Relaxed structures: V2Pd

In V2Pd, a fraction x of the Pd atoms was replaced by Ni. Every composition used one cell of 12 atoms with 4 of these sites, and the atoms and the lattice relaxed.

V2Pd (C2/m), relaxed in r2SCAN (our DFT code):
{"group": "C2/m", "cell": {"a": 4.132, "b": 3.258, "c": 6.46, "beta": 108.62}, "sites": [["Pd", "2a", 0, 0, 0], ["V", "4i", 0.1708, 0.5, 0.3418]]}

V2Pd (C2/m), relaxed in PBEsol (our DFT code):
{"group": "C2/m", "cell": {"a": 4.06, "b": 3.295, "c": 6.374, "beta": 108.51}, "sites": [["Pd", "2a", 0, 0, 0], ["V", "4i", 0.17, 0.5, 0.3402]]}

V2Pd (C2/m), relaxed in SG4 (VASP):
{"group": "C2/m", "cell": {"a": 4.052, "b": 3.312, "c": 6.37, "beta": 108.48}, "sites": [["Pd", "2a", 0, 0, 0], ["V", "4i", 0.1696, 0.5, 0.3394]]}

V2Pd (C2/m), relaxed in HSE06 (our DFT code):
{"group": "C2/m", "cell": {"a": 4.123, "b": 3.214, "c": 6.481, "beta": 108.46}, "sites": [["Pd", "2a", 0, 0, 0], ["V", "4i", 0.1715, 0.5, 0.3434]]}

V8NiPd3 (C2/m), relaxed in PBEsol (our DFT code):
{"group": "C2/m", "cell": {"a": 7.983, "b": 6.568, "c": 6.319, "beta": 108.35}, "sites": [["Ni", "2a", 0, 0, 0], ["Pd", "2b", 0, 0.5, 0], ["Pd", "4e", 0.25, 0.25, 0], ["V", "4i", 0.1639, 0.5, 0.6602], ["V", "4i", 0.1668, 0, 0.6633], ["V", "8j", 0.0837, 0.2403, 0.3344]]}

V8NiPd3 (C2/m), relaxed in SG4 (VASP):
{"group": "C2/m", "cell": {"a": 7.986, "b": 6.583, "c": 6.325, "beta": 108.35}, "sites": [["Ni", "2a", 0, 0, 0], ["Pd", "2b", 0, 0.5, 0], ["Pd", "4e", 0.25, 0.25, 0], ["V", "4i", 0.164, 0.5, 0.6607], ["V", "4i", 0.167, 0, 0.6637], ["V", "8j", 0.0836, 0.2406, 0.334]]}

V4NiPd (P2/m), relaxed in r2SCAN (our DFT code):
{"group": "P2/m", "cell": {"a": 3.961, "b": 3.244, "c": 6.348, "beta": 108.14}, "sites": [["Ni", "1a", 0, 0, 0], ["Pd", "1e", 0.5, 0.5, 0], ["V", "2m", 0.3317, 0, 0.6637], ["V", "2n", 0.1651, 0.5, 0.3301]]}

V4NiPd (P2/m), relaxed in PBEsol (our DFT code):
{"group": "P2/m", "cell": {"a": 3.936, "b": 3.225, "c": 6.312, "beta": 108.11}, "sites": [["Ni", "1a", 0, 0, 0], ["Pd", "1e", 0.5, 0.5, 0], ["V", "2m", 0.3318, 0, 0.6635], ["V", "2n", 0.1649, 0.5, 0.33]]}

V4NiPd (P2/m), relaxed in SG4 (VASP):
{"group": "P2/m", "cell": {"a": 3.941, "b": 3.232, "c": 6.317, "beta": 108.12}, "sites": [["Ni", "1a", 0, 0, 0], ["Pd", "1e", 0.5, 0.5, 0], ["V", "2m", 0.3319, 0, 0.6639], ["V", "2n", 0.1648, 0.5, 0.3298]]}

V4NiPd (P2/m), relaxed in HSE06 (our DFT code):
{"group": "P2/m", "cell": {"a": 3.955, "b": 3.191, "c": 6.382, "beta": 108.05}, "sites": [["Ni", "1a", 0, 0, 0], ["Pd", "1e", 0.5, 0.5, 0], ["V", "2m", 0.33, 0, 0.6613], ["V", "2n", 0.1671, 0.5, 0.333]]}

V8Ni3Pd (C2/m), relaxed in PBEsol (our DFT code):
{"group": "C2/m", "cell": {"a": 7.759, "b": 6.454, "c": 6.218, "beta": 108.14}, "sites": [["Ni", "2a", 0, 0, 0], ["Ni", "4e", 0.25, 0.25, 0], ["Pd", "2b", 0, 0.5, 0], ["V", "4i", 0.1676, 0.5, 0.6714], ["V", "4i", 0.1685, 0, 0.6745], ["V", "8j", 0.0826, 0.2415, 0.3297]]}

V8Ni3Pd (C2/m), relaxed in SG4 (VASP):
{"group": "C2/m", "cell": {"a": 7.774, "b": 6.467, "c": 6.225, "beta": 108.16}, "sites": [["Ni", "2a", 0, 0, 0], ["Ni", "4e", 0.25, 0.25, 0], ["Pd", "2b", 0, 0.5, 0], ["V", "4i", 0.1675, 0.5, 0.6715], ["V", "4i", 0.1687, 0, 0.6745], ["V", "8j", 0.0826, 0.2417, 0.3296]]}

V2Ni (C2/m), relaxed in r2SCAN (our DFT code):
{"group": "C2/m", "cell": {"a": 3.832, "b": 3.243, "c": 6.163, "beta": 108.07}, "sites": [["Ni", "2a", 0, 0, 0], ["V", "4i", 0.1611, 0.5, 0.3228]]}

V2Ni (C2/m), relaxed in PBEsol (our DFT code):
{"group": "C2/m", "cell": {"a": 3.824, "b": 3.206, "c": 6.145, "beta": 108.13}, "sites": [["Ni", "2a", 0, 0, 0], ["V", "4i", 0.1619, 0.5, 0.3235]]}

V2Ni (C2/m), relaxed in SG4 (VASP):
{"group": "C2/m", "cell": {"a": 3.833, "b": 3.214, "c": 6.151, "beta": 108.15}, "sites": [["Ni", "2a", 0, 0, 0], ["V", "4i", 0.1616, 0.5, 0.3235]]}

V2Ni (C2/m), relaxed in HSE06 (our DFT code):
{"group": "C2/m", "cell": {"a": 3.815, "b": 3.215, "c": 6.162, "beta": 107.99}, "sites": [["Ni", "2a", 0, 0, 0], ["V", "4i", 0.162, 0.5, 0.3251]]}
